Relaxed structures from a DFT study of an O vacancy near the interface of La-doped HfO2/SiO2 on Si(001)

They can include metastable forms and reference structures, such as a clean host or a free molecule. Learned potentials proposed many of the starting structures, and made any amorphous part.

A reaction's end (H5Hf29La4O127Si122, charge +1), relaxed in r2SCAN:
287
Lattice="10.8885 0 0 0 10.8885 0 -0.2157 0.2866 38.3443" pbc="T T T"
Si 7.327 1.499 0.15
Si 6.427 6.586 0.31
Si 3.549 9.471 0.271
Si 1.641 7.007 0.444
Si 9.239 3.959 0.46
Si 4.289 4.342 0.488
Si 9.937 10.03 0.475
Si 0.686 0.947 0.597
Si 5.513 2.615 1.482
Si 5.319 8.313 1.496
Si 10.868 8.196 1.63
Si 8.004 5.492 1.699
Si 2.497 0.021 1.764
Si 8.244 0.077 1.78
Si 10.755 2.768 1.802
Si 2.773 5.512 1.836
Si 4.038 1.393 2.925
Si 6.734 9.573 2.941
Si 6.721 4.034 3.026
Si 9.446 6.856 2.975
Si 1.322 4.124 3.062
Si 4.089 6.963 3.084
Si 9.447 1.462 3.229
Si 1.255 9.508 3.15
Si 5.371 0.032 4.332
Si 8.088 8.209 4.344
Si 2.702 2.743 4.369
Si 5.401 5.48 4.373
Si 10.811 5.497 4.371
Si 8.053 2.79 4.507
Si 2.67 8.204 4.475
Si 10.82 10.919 4.481
Si 4.022 4.131 5.739
Si 6.777 6.822 5.744
Si 1.345 1.388 5.778
Si 6.694 1.374 5.778
Si 9.475 4.149 5.781
Si 1.288 6.822 5.775
Si 9.432 9.546 5.766
Si 4.046 9.583 5.77
Si 5.359 2.765 7.122
Si 10.84 2.76 7.112
Si 2.655 5.456 7.119
Si 8.127 5.492 7.146
Si 5.399 8.186 7.102
Si 10.819 8.201 7.118
Si 2.693 10.92 7.149
Si 8.086 10.904 7.119
Si 4.024 1.407 8.506
Si 9.463 1.382 8.464
Si 1.308 4.104 8.489
Si 6.75 4.106 8.481
Si 4.032 6.82 8.469
Si 9.486 6.848 8.498
Si 1.314 9.544 8.489
Si 6.749 9.544 8.483
Si 8.085 2.716 9.844
Si -0.038 5.481 9.837
Si 5.392 5.465 9.845
Si 8.109 8.189 9.841
Si -0.035 10.938 9.828
Si 5.413 10.935 9.832
Si 2.648 2.742 9.858
Si 2.671 8.159 9.85
Si 9.482 4.088 11.137
Si 4.061 9.558 11.149
Si 1.306 1.397 11.244
Si 4.03 4.082 11.197
Si 1.328 6.786 11.248
Si 6.767 6.819 11.21
Si 9.478 9.573 11.151
Si 6.723 1.383 11.274
Si 8.124 5.385 12.514
Si -0.065 8.219 12.502
Si 5.415 8.23 12.529
Si 2.733 10.901 12.53
Si 5.299 2.733 12.648
Si 10.804 2.794 12.572
Si 2.692 5.371 12.612
Si 8.156 10.903 12.564
Si 4.07 6.832 13.845
Si 9.504 6.772 13.803
Si 1.327 9.579 13.834
Si 9.47 1.417 13.935
Si 6.736 4.092 13.94
Si 6.803 9.553 13.934
Si 3.941 1.343 14.087
Si 1.33 3.994 14.056
Si 0.344 0.4 15.077
Si 0.279 5.781 15.141
Si 7.934 7.865 15.129
Si 2.506 8.011 15.108
Si 5.629 5.738 15.199
Si 5.657 0.222 15.28
Si 7.847 2.497 15.275
Si 2.031 2.096 15.402
O 1.386 6.91 15.573
O 6.755 6.862 15.679
O 6.743 1.369 15.754
H 4.982 5.189 16.419
H -0.079 10.778 16.4
O 8.804 8.316 16.455
O 3.162 8.575 16.497
O 10.576 5.348 16.604
O 5.118 10.384 16.649
O 8.455 3.171 16.651
O 2.13 2.255 17.076
Si 3.885 9.678 17.41
O 2.819 10.77 17.889
O 7.275 5.19 17.951
Si 8.97 8.235 18.034
Si 8.232 3.863 18.076
Si 10.632 5.586 18.176
Si 1.996 1.203 18.327
O 0.436 0.751 18.549
O 9.443 9.674 18.548
O 10.035 7.081 18.579
O 9.628 4.424 18.736
O 7.577 7.77 18.742
O 4.482 8.939 18.729
O 1.21 5.534 18.855
O 7.532 2.838 19.091
Si 6.943 6.308 19.064
O 5.37 6.507 19.328
Si 10.384 10.666 19.429
O 2.544 1.735 19.754
Si 4.45 7.761 19.839
O 5.846 0.98 19.954
O 2.962 7.154 20.124
Si 2.084 5.773 20.209
O 0.432 9.58 20.247
Si 6.633 2.333 20.323
O 3.206 4.614 20.34
O 9.491 0.622 20.447
H 8.546 5.347 20.443
O 7.649 5.782 20.476
O 5.591 3.52 20.75
O 3.022 9.835 20.863
O 5.302 8.47 21.072
Hf 4.831 10.66 21.139
O 0.532 3.208 21.358
Si 4.349 4.292 21.446
O 0.988 5.752 21.437
La 10.052 7.586 21.505
Si 1.544 9.83 21.457
Hf 2.092 2.096 21.672
O 7.574 2.192 21.656
O 8.479 9.269 21.651
Si 10.601 4.524 21.845
Hf 8.48 0.376 22.119
O 1.2 0.36 22.165
O 5.078 5.536 22.183
O 3.943 1.013 22.328
O 1.165 8.609 22.417
Hf 6.822 8.509 22.541
O 6.379 10.567 22.482
O 3.509 3.455 22.552
La 7.475 4.487 22.846
O 7.882 6.886 22.979
O 10.299 4.227 23.463
O 9.729 0.562 23.57
O 2.733 6.838 23.599
O 10.245 7.533 23.779
Hf 4.553 6.411 23.948
O 5.265 8.222 23.914
O 1.928 2.067 23.963
O 5.779 2.822 24.087
Hf 4.007 1.904 24.18
Hf 1.24 7.852 24.39
O 7.547 9.16 24.418
O 6.338 5.354 24.628
Hf 0.534 0.839 24.652
O 1.391 9.895 24.926
Hf 8.665 7.523 24.997
O 4.185 10.927 24.999
O 0.881 5.943 25.277
Hf 5.813 9.822 25.343
Hf 10.645 4.302 25.471
O 8.999 5.57 25.59
O 10.314 2.196 25.73
O 4.18 5.772 25.847
Hf 5.888 3.831 25.887
O 4.15 2.733 26.173
O 2.238 7.891 26.267
O 9.793 8.505 26.281
O 7.618 3.09 26.416
O 1.807 0.894 26.64
O 4.734 8.737 26.607
Hf 2.714 9.871 26.58
O 6.654 10.982 26.69
O 1.476 3.967 26.792
Hf 2.289 5.888 26.77
O 7.378 7.451 26.834
Hf 9.071 2.026 27.432
Hf 5.352 6.925 27.386
O 9.834 4.137 27.478
O 6.276 5.107 27.481
Hf 8.272 5.513 27.565
O 9.601 10.955 27.729
Hf 3.089 2.027 27.792
O 3.99 10.949 27.92
Hf 8.924 8.851 28.027
O 3.748 5.987 28.277
O 1.015 6.152 28.346
O 1.634 9.592 28.37
Hf 6.062 0.42 28.561
O 9.202 6.866 28.699
O 10.647 2.18 28.794
Hf 0.593 4.086 28.794
O 7.537 1.849 28.939
O 4.947 2.183 29.03
O 2.439 3.43 29.14
O 7.344 9.677 29.058
Hf 0.263 11.098 29.162
O 5.707 7.302 29.298
O 8.046 4.675 29.437
O 2.18 0.958 29.528
O 10.274 9.209 29.498
Hf 1.076 7.751 29.68
O 3.14 8.056 29.756
Hf 3.158 10.074 29.963
Hf 6.658 3.37 30.141
O 5.164 10.265 30.146
Hf 4.058 6.227 30.242
O 5.061 4.501 30.502
O -0.106 4.686 30.637
Hf 6.401 8.697 30.658
O 2.091 5.869 30.804
Hf 9.033 5.942 30.841
O 8.03 7.654 30.894
O 10.659 7.196 31.031
La 3.528 2.389 31.13
O 1.447 9.289 31.149
O -0.149 0.577 31.161
O 6.062 2.05 31.622
O 1.132 2.952 31.73
O 5.031 7.494 31.733
O 7.791 4.322 31.846
Si 1.286 4.736 31.78
O 3.263 10.951 31.839
La 9.7 9.01 32.007
Si 0.001 1.84 32.175
O 9.392 2.398 32.278
O 2.906 4.386 32.481
O 7.183 9.64 32.452
O 9.211 6.588 32.943
Si 8.427 3.433 33.058
O 0.609 5.277 33.133
Hf 2.227 9.738 33.053
Si 5.973 2.008 33.252
Si 4.559 7.483 33.307
O 3.024 7.964 33.334
O 4.757 3.081 33.56
O 0.482 1.373 33.672
Si 3.918 4.499 33.748
O 4.741 5.91 33.727
O 5.707 0.504 33.785
O 0.25 9.77 33.847
O 7.322 2.597 33.889
Si 10.103 5.646 33.881
Si 6.415 9.908 33.872
O 9.275 4.266 34.126
O 5.431 8.615 34.082
O 3.023 10.669 34.601
Si 0.002 11.127 34.763
O 3.18 4.469 35.148
O 9.378 0.567 35.232
O 7.356 9.919 35.197
O 10.483 6.208 35.335
Si 2.592 0.417 36.001
O 2.734 2.032 35.983
O 0.966 11.026 36.055
Si 8.215 10.838 36.228
Si 2.468 3.588 36.292
O 0.916 4.059 36.312
Si 0.075 5.412 36.661
O 7.218 0.983 37.018
O 3.442 10.642 37.219
O 9.037 9.972 37.33
H 6.861 7.385 37.42
O 9.671 4.993 37.513
O 0.968 6.468 37.468
H 0.852 1.796 37.638
O 3.157 3.946 37.684
O 8.023 3.103 38.192
O 5.099 5.737 38.176
O 2.413 8.465 38.208

A reaction's end (H5Hf29La4O127Si122, charge +1), relaxed in r2SCAN:
287
Lattice="10.8885 0 0 0 10.8885 0 -0.2157 0.2866 38.3443" pbc="T T T"
Si 7.342 1.505 0.14
Si 6.433 6.605 0.316
Si 3.559 9.479 0.275
Si 1.645 7.017 0.445
Si 9.248 3.97 0.458
Si 4.301 4.354 0.49
Si 9.946 10.039 0.482
Si 0.689 0.96 0.595
Si 5.526 2.63 1.485
Si 5.324 8.328 1.506
Si 10.877 8.21 1.638
Si 8.014 5.509 1.697
Si 2.505 0.039 1.76
Si 8.25 0.092 1.782
Si 10.76 2.782 1.805
Si 2.777 5.524 1.835
Si 4.039 1.416 2.927
Si 6.734 9.597 2.948
Si 6.727 4.057 3.029
Si 9.447 6.877 2.98
Si 1.321 4.145 3.067
Si 4.087 6.98 3.09
Si 9.446 1.483 3.233
Si 1.26 9.532 3.153
Si 5.37 0.059 4.339
Si 8.09 8.234 4.349
Si 2.703 2.768 4.374
Si 5.404 5.503 4.379
Si 10.812 5.522 4.377
Si 10.821 0.055 4.487
Si 8.055 2.816 4.514
Si 2.671 8.23 4.482
Si 4.02 4.159 5.745
Si 1.343 1.418 5.785
Si 6.691 1.405 5.787
Si 9.473 4.181 5.791
Si 1.284 6.852 5.783
Si 6.776 6.852 5.751
Si 4.044 9.613 5.778
Si 9.43 9.575 5.773
Si 5.354 2.797 7.134
Si 10.838 2.794 7.12
Si 2.653 5.489 7.125
Si 5.4 8.22 7.11
Si 10.816 8.233 7.13
Si 8.084 10.936 7.126
Si 2.69 0.064 7.159
Si 8.125 5.527 7.159
Si 4.017 1.442 8.521
Si 9.457 1.419 8.47
Si 1.303 4.14 8.498
Si 6.743 4.144 8.492
Si 4.027 6.859 8.473
Si 9.48 6.888 8.516
Si 1.306 9.582 8.501
Si 6.744 9.582 8.495
Si -0.044 0.093 9.841
Si 5.409 0.083 9.848
Si 2.636 2.779 9.874
Si 8.078 2.751 9.851
Si -0.039 5.519 9.85
Si 5.384 5.509 9.854
Si 2.67 8.201 9.857
Si 8.106 8.238 9.862
Si 9.475 4.122 11.143
Si 4.018 4.128 11.205
Si 6.754 6.867 11.222
Si 4.05 9.601 11.167
Si 9.467 9.636 11.179
Si 1.289 1.438 11.268
Si 6.716 1.426 11.29
Si 1.33 6.832 11.257
Si 8.115 5.425 12.507
Si -0.058 8.276 12.504
Si 10.781 2.836 12.599
Si 2.688 5.417 12.63
Si 5.404 8.277 12.551
Si 2.722 10.946 12.553
Si 8.145 10.968 12.609
Si 5.287 2.781 12.653
Si 9.498 6.825 13.77
Si 6.722 4.143 13.936
Si 4.069 6.87 13.873
Si 1.32 9.626 13.866
Si 9.443 1.493 14.006
Si 6.781 9.609 13.963
Si 3.925 1.408 14.1
Si 1.308 4.052 14.068
Si 0.331 0.453 15.102
Si 0.244 5.842 15.139
Si 7.95 7.914 15.112
Si 2.497 8.039 15.131
Si 5.651 5.787 15.221
Si 5.634 0.295 15.303
Si 7.8 2.599 15.346
Si 2.002 2.161 15.415
O 1.364 6.95 15.597
O 6.811 6.879 15.692
O 6.715 1.439 15.795
O 8.881 8.385 16.388
H -0.062 10.851 16.443
H 5.04 5.227 16.455
O 3.19 8.567 16.521
O 10.485 5.431 16.587
O 8.284 3.358 16.729
O 5.057 10.478 16.67
O 2.054 2.334 17.095
Si 3.815 9.758 17.394
O 2.659 10.8 17.759
Si 8.917 8.324 17.981
Si 8.187 3.955 18.218
Si 10.552 5.656 18.157
Si 1.932 1.245 18.314
O 7.261 5.283 18.331
O 9.424 9.752 18.505
O 9.926 7.133 18.588
O 7.452 7.954 18.551
O 0.38 0.836 18.651
O 9.65 4.452 18.77
O 1.146 5.611 18.812
O 4.364 9.128 18.795
O 7.597 2.82 19.191
O 5.231 6.65 19.155
Si 6.859 6.582 19.212
Si 10.321 10.698 19.467
O 2.596 1.71 19.718
Si 4.322 7.83 19.775
O 5.83 0.952 19.946
Si 2.075 5.784 20.121
O 2.838 7.219 20.083
O 3.236 4.67 20.212
O 0.355 9.581 20.268
Si 6.632 2.276 20.354
O 9.408 0.585 20.521
O 5.615 3.522 20.742
O 7.392 6.578 20.744
O 2.932 9.899 20.878
O 5.165 8.445 21.047
Hf 4.82 10.583 21.096
H 9.606 4.851 21.249
O 0.583 3.059 21.299
Si 4.306 4.267 21.363
O 1.006 5.648 21.402
La 9.994 7.516 21.463
Si 1.468 9.783 21.481
O 8.493 9.178 21.638
Hf 2.162 1.925 21.653
O 7.509 2.106 21.725
Si -0.004 4.39 21.904
Hf 8.404 0.268 22.192
O 5.009 5.498 22.154
O 1.136 0.287 22.262
O 3.976 0.961 22.326
Hf 6.835 8.247 22.337
O 3.444 3.413 22.425
O 1.133 8.52 22.386
O 6.35 10.381 22.426
La 7.326 4.508 22.699
O 7.949 6.757 23.105
O 10.422 4.259 23.431
O 9.687 0.493 23.614
O 2.707 6.807 23.584
O 10.258 7.458 23.743
O 5.343 8.096 23.823
O 1.952 2.025 23.938
Hf 4.518 6.349 23.943
O 5.745 2.773 24.03
Hf 4.005 1.825 24.197
O 7.597 9.087 24.311
Hf 1.218 7.814 24.394
Hf 0.543 0.775 24.602
O 6.309 5.263 24.561
O 1.417 9.851 24.903
Hf 8.681 7.485 24.977
O 4.22 10.854 24.962
Hf 5.873 9.726 25.223
O 0.892 5.913 25.292
Hf 10.67 4.265 25.491
O 9.026 5.516 25.6
O 10.363 2.168 25.695
Hf 5.938 3.748 25.846
O 4.184 5.732 25.841
O 4.199 2.668 26.168
O 2.249 7.854 26.267
O 9.864 8.46 26.255
O 7.645 2.963 26.354
O 4.774 8.651 26.504
Hf 2.765 9.822 26.549
O 1.873 0.849 26.61
O 6.676 10.853 26.636
O 1.487 3.94 26.784
Hf 2.309 5.86 26.774
O 7.421 7.423 26.814
Hf 9.115 1.973 27.404
O 6.327 5.063 27.408
Hf 5.385 6.876 27.355
O 9.851 4.083 27.483
Hf 8.315 5.492 27.563
O 9.654 10.909 27.7
Hf 3.142 1.962 27.79
O 4.038 10.876 27.899
Hf 8.977 8.816 27.989
O 3.787 5.946 28.266
O 1.044 6.105 28.355
O 1.681 9.553 28.357
Hf 6.111 0.348 28.509
O 9.242 6.84 28.689
O 10.695 2.128 28.775
Hf 0.633 4.031 28.792
O 7.578 1.798 28.898
O 4.992 2.118 29.009
O 7.397 9.634 29.041
O 2.483 3.381 29.119
Hf 0.311 11.049 29.148
O 5.75 7.261 29.271
O 8.062 4.645 29.425
O 2.231 0.91 29.516
O 10.314 9.17 29.48
Hf 1.111 7.715 29.672
O 3.178 8.008 29.743
Hf 3.205 10.024 29.948
Hf 6.697 3.311 30.121
O 5.213 10.221 30.118
Hf 4.102 6.183 30.227
O 5.102 4.449 30.473
O -0.071 4.645 30.63
Hf 6.445 8.654 30.637
O 2.137 5.821 30.796
Hf 9.069 5.898 30.836
O 8.069 7.61 30.889
O 10.697 7.157 31.023
O -0.102 0.533 31.148
La 3.57 2.344 31.118
O 1.49 9.25 31.14
O 6.098 2.012 31.614
O 1.171 2.909 31.711
O 5.07 7.457 31.716
O 7.832 4.274 31.832
Si 1.328 4.693 31.772
O 3.312 10.907 31.825
La 9.739 8.972 31.995
Si 0.04 1.798 32.16
O 9.428 2.35 32.257
O 7.224 9.604 32.441
O 2.945 4.335 32.473
O 9.245 6.534 32.927
Si 8.469 3.386 33.044
Hf 2.267 9.71 33.046
O 0.653 5.236 33.126
Si 6.01 1.97 33.244
Si 4.6 7.449 33.291
O 3.068 7.938 33.325
O 4.8 3.046 33.559
O 0.517 1.341 33.661
Si 3.956 4.461 33.74
O 4.776 5.874 33.708
O 5.738 0.466 33.769
O 0.285 9.74 33.838
O 7.365 2.552 33.878
Si 10.142 5.6 33.869
Si 6.454 9.874 33.86
O 9.322 4.215 34.112
O 5.476 8.576 34.069
O 3.046 10.658 34.594
Si 0.032 11.097 34.754
O 3.212 4.445 35.138
O 9.407 0.541 35.22
O 7.382 9.902 35.195
O 10.508 6.183 35.318
Si 2.614 0.405 35.996
O 2.749 2.021 35.987
O 0.99 11.006 36.05
Si 8.238 10.83 36.222
Si 2.494 3.58 36.29
O 0.946 4.061 36.318
Si 0.096 5.41 36.66
O 7.246 0.988 37.006
O 3.466 10.637 37.217
O 9.053 9.973 37.336
H 6.862 7.41 37.425
O 9.689 4.993 37.508
O 0.972 6.484 37.464
H 0.84 1.801 37.627
O 3.186 3.947 37.679
O 8.029 3.116 38.188
O 5.105 5.756 38.182
O 2.418 8.476 38.213

A reaction's end (H5Hf29La4O127Si122, charge +1), relaxed in HSE06:
287
Lattice="10.8885 0 0 0 10.8885 0 -0.2157 0.2866 38.3443" pbc="T T T"
Si 7.34 1.507 0.173
Si 6.429 6.606 0.345
Si 3.55 9.474 0.302
Si 9.242 3.968 0.482
Si 4.305 4.355 0.524
Si 1.635 7.021 0.477
Si 9.935 10.037 0.524
Si 0.678 0.951 0.637
Si 5.529 2.629 1.513
Si 5.314 8.326 1.532
Si 8.012 5.51 1.721
Si 10.874 8.213 1.674
Si 2.501 0.035 1.789
Si 8.242 0.094 1.814
Si 10.75 2.78 1.833
Si 2.772 5.523 1.86
Si 4.037 1.416 2.947
Si 9.443 6.877 3.003
Si 6.724 9.596 2.969
Si 1.315 4.143 3.087
Si 6.726 4.056 3.051
Si 4.081 6.981 3.112
Si 1.257 9.533 3.181
Si 9.44 1.484 3.26
Si 5.364 0.059 4.357
Si 2.699 2.766 4.388
Si 5.4 5.503 4.393
Si 10.808 5.521 4.394
Si 8.084 8.235 4.365
Si 10.818 0.057 4.506
Si 8.05 2.818 4.536
Si 2.667 8.228 4.503
Si 1.34 1.419 5.799
Si 6.685 1.404 5.801
Si 4.016 4.159 5.755
Si 9.47 4.182 5.805
Si 1.28 6.85 5.798
Si 6.771 6.852 5.762
Si 4.04 9.613 5.793
Si 9.425 9.575 5.784
Si 5.349 2.798 7.141
Si 10.835 2.794 7.128
Si 2.65 5.487 7.133
Si 5.396 8.22 7.117
Si 10.811 8.234 7.136
Si 8.08 10.936 7.134
Si 2.686 0.064 7.168
Si 8.121 5.528 7.167
Si 4.012 1.443 8.525
Si 9.454 1.419 8.473
Si 1.299 4.14 8.502
Si 6.74 4.144 8.494
Si 4.024 6.859 8.476
Si 9.476 6.89 8.519
Si 1.302 9.582 8.504
Si 6.741 9.581 8.498
Si -0.047 0.094 9.84
Si 5.406 0.085 9.845
Si 8.074 2.752 9.849
Si -0.043 5.521 9.846
Si 2.631 2.78 9.874
Si 5.382 5.509 9.852
Si 2.666 8.2 9.855
Si 8.102 8.239 9.861
Si 9.473 4.125 11.134
Si 4.014 4.128 11.197
Si 6.751 6.867 11.216
Si 4.046 9.603 11.157
Si 9.464 9.636 11.171
Si 1.284 1.439 11.265
Si 6.712 1.426 11.284
Si 1.325 6.832 11.251
Si 8.114 5.425 12.497
Si -0.063 8.276 12.493
Si 5.4 8.279 12.537
Si 2.721 10.946 12.541
Si 5.281 2.78 12.64
Si 10.778 2.84 12.588
Si 2.684 5.417 12.616
Si 8.144 10.97 12.596
Si 9.495 6.825 13.76
Si 1.316 9.628 13.847
Si 6.716 4.143 13.916
Si 4.062 6.874 13.852
Si 6.78 9.61 13.943
Si 9.439 1.499 13.988
Si 3.923 1.407 14.085
Si 1.308 4.052 14.05
Si 0.332 0.462 15.074
Si 0.248 5.841 15.122
Si 7.939 7.913 15.094
Si 2.493 8.043 15.11
Si 5.641 5.786 15.193
Si 5.636 0.294 15.283
Si 7.793 2.602 15.326
Si 2.004 2.162 15.393
O 1.364 6.952 15.569
O 6.797 6.879 15.656
O 6.712 1.44 15.769
H 5.032 5.228 16.428
O 8.854 8.375 16.38
H -0.061 10.864 16.414
O 3.183 8.578 16.496
O 10.5 5.424 16.57
O 5.065 10.465 16.643
O 8.273 3.368 16.704
O 2.054 2.329 17.072
Si 3.822 9.757 17.372
O 2.684 10.812 17.742
Si 8.92 8.313 17.968
Si 10.553 5.651 18.139
Si 8.178 3.962 18.192
Si 1.938 1.244 18.294
O 7.263 5.294 18.318
O 9.442 9.738 18.476
O 0.393 0.812 18.623
O 9.928 7.124 18.566
O 7.468 7.953 18.572
O 9.642 4.451 18.745
O 1.144 5.61 18.796
O 4.363 9.124 18.773
O 7.569 2.831 19.153
Si 6.865 6.58 19.216
O 5.241 6.659 19.154
Si 10.33 10.685 19.439
O 2.582 1.71 19.705
Si 4.327 7.837 19.764
O 5.791 0.995 19.937
Si 2.073 5.79 20.098
O 2.846 7.218 20.06
O 3.227 4.674 20.196
Si 6.619 2.304 20.33
O 0.348 9.573 20.264
O 9.406 0.58 20.474
O 5.62 3.561 20.736
O 7.388 6.554 20.749
O 2.927 9.896 20.867
O 5.166 8.461 21.033
Hf 4.811 10.596 21.078
O 0.588 3.071 21.313
H 9.614 4.86 21.28
Si 4.29 4.277 21.35
O 1.008 5.662 21.38
La 9.994 7.529 21.489
Si 1.465 9.782 21.47
Hf 2.16 1.921 21.646
O 7.513 2.137 21.686
O 8.51 9.187 21.662
Si 0.018 4.406 21.917
O 1.129 0.286 22.242
Hf 8.412 0.296 22.152
O 4.969 5.51 22.153
O 3.961 0.94 22.339
O 3.448 3.398 22.399
Hf 6.829 8.288 22.353
O 1.128 8.53 22.388
O 6.375 10.403 22.36
La 7.272 4.56 22.636
O 7.929 6.777 23.113
O 10.488 4.29 23.452
O 9.678 0.537 23.587
O 2.686 6.82 23.622
O 10.241 7.501 23.755
O 5.325 8.12 23.823
O 1.956 2.014 23.928
O 5.738 2.733 24.037
Hf 4.501 6.372 23.952
Hf 4.001 1.801 24.21
O 7.566 9.097 24.323
Hf 1.201 7.847 24.41
O 6.266 5.239 24.526
Hf 0.521 0.798 24.59
O 1.395 9.884 24.922
Hf 8.667 7.5 24.989
O 4.231 10.843 24.996
O 0.854 5.969 25.331
Hf 5.868 9.709 25.286
Hf 10.662 4.298 25.51
O 9.009 5.535 25.621
O 10.372 2.184 25.711
Hf 5.961 3.722 25.828
O 4.169 5.795 25.858
O 4.214 2.67 26.182
O 2.221 7.895 26.281
O 9.825 8.489 26.27
O 7.654 2.937 26.354
O 4.755 8.643 26.541
O 1.907 0.869 26.633
Hf 2.757 9.848 26.574
O 6.679 10.83 26.691
O 1.465 3.998 26.791
Hf 2.294 5.907 26.788
O 7.402 7.435 26.826
Hf 9.122 1.985 27.425
O 6.328 5.062 27.382
Hf 5.375 6.867 27.376
O 9.838 4.096 27.507
Hf 8.307 5.511 27.584
O 9.655 10.925 27.741
Hf 3.177 1.954 27.822
O 4.048 10.871 27.937
Hf 8.973 8.835 28.018
O 3.775 5.961 28.285
O 1.047 6.129 28.384
O 1.687 9.57 28.396
Hf 6.121 0.344 28.559
O 9.23 6.861 28.706
O 10.707 2.142 28.786
Hf 0.643 4.046 28.799
O 7.576 1.814 28.923
O 4.994 2.107 29.051
O 2.485 3.376 29.12
O 7.402 9.635 29.092
Hf 0.313 11.066 29.187
O 5.746 7.253 29.3
O 8.034 4.674 29.446
O 2.238 0.919 29.545
O 10.319 9.181 29.505
Hf 1.107 7.734 29.702
O 3.168 8.011 29.793
Hf 3.205 10.032 29.98
Hf 6.691 3.32 30.152
Hf 4.097 6.186 30.246
O 5.215 10.204 30.152
O 5.087 4.444 30.495
O -0.07 4.646 30.644
Hf 6.444 8.639 30.673
O 2.142 5.792 30.826
Hf 9.072 5.902 30.857
O 8.074 7.611 30.923
O 10.695 7.161 31.042
La 3.558 2.361 31.143
O -0.117 0.548 31.177
O 1.483 9.267 31.171
O 6.081 2.022 31.641
O 1.162 2.908 31.739
O 5.069 7.442 31.749
O 7.834 4.274 31.849
Si 1.316 4.685 31.797
O 3.304 10.924 31.848
La 9.739 8.963 32.022
Si 0.03 1.804 32.195
O 9.425 2.363 32.299
O 2.926 4.317 32.521
O 7.24 9.592 32.48
O 9.251 6.548 32.952
Si 8.457 3.396 33.072
O 0.631 5.226 33.144
Hf 2.267 9.728 33.074
Si 6.001 1.971 33.268
Si 4.598 7.448 33.323
O 3.077 7.962 33.353
O 4.79 3.042 33.587
O 0.501 1.337 33.691
O 4.754 5.873 33.741
O 5.751 0.462 33.786
Si 3.945 4.454 33.776
O 7.35 2.564 33.898
Si 10.132 5.605 33.896
O 0.278 9.743 33.86
Si 6.463 9.869 33.891
O 9.293 4.236 34.141
O 5.486 8.57 34.093
O 3.034 10.678 34.624
Si 0.022 11.092 34.782
O 3.223 4.432 35.181
O 7.371 9.902 35.237
O 9.4 0.524 35.257
O 10.508 6.179 35.344
Si 2.6 0.406 36.031
O 2.731 2.02 36.041
O 0.98 11.003 36.077
Si 2.496 3.581 36.334
Si 8.232 10.825 36.263
O 0.954 4.075 36.361
Si 0.09 5.415 36.691
O 7.244 0.985 37.046
O 3.451 10.629 37.245
O 9.042 9.973 37.38
O 9.686 4.984 37.532
O 0.943 6.499 37.5
H 6.854 7.412 37.453
H 0.817 1.782 37.662
O 3.192 3.942 37.718
O 8.021 3.118 38.22
O 5.105 5.756 38.218
O 2.413 8.471 38.248
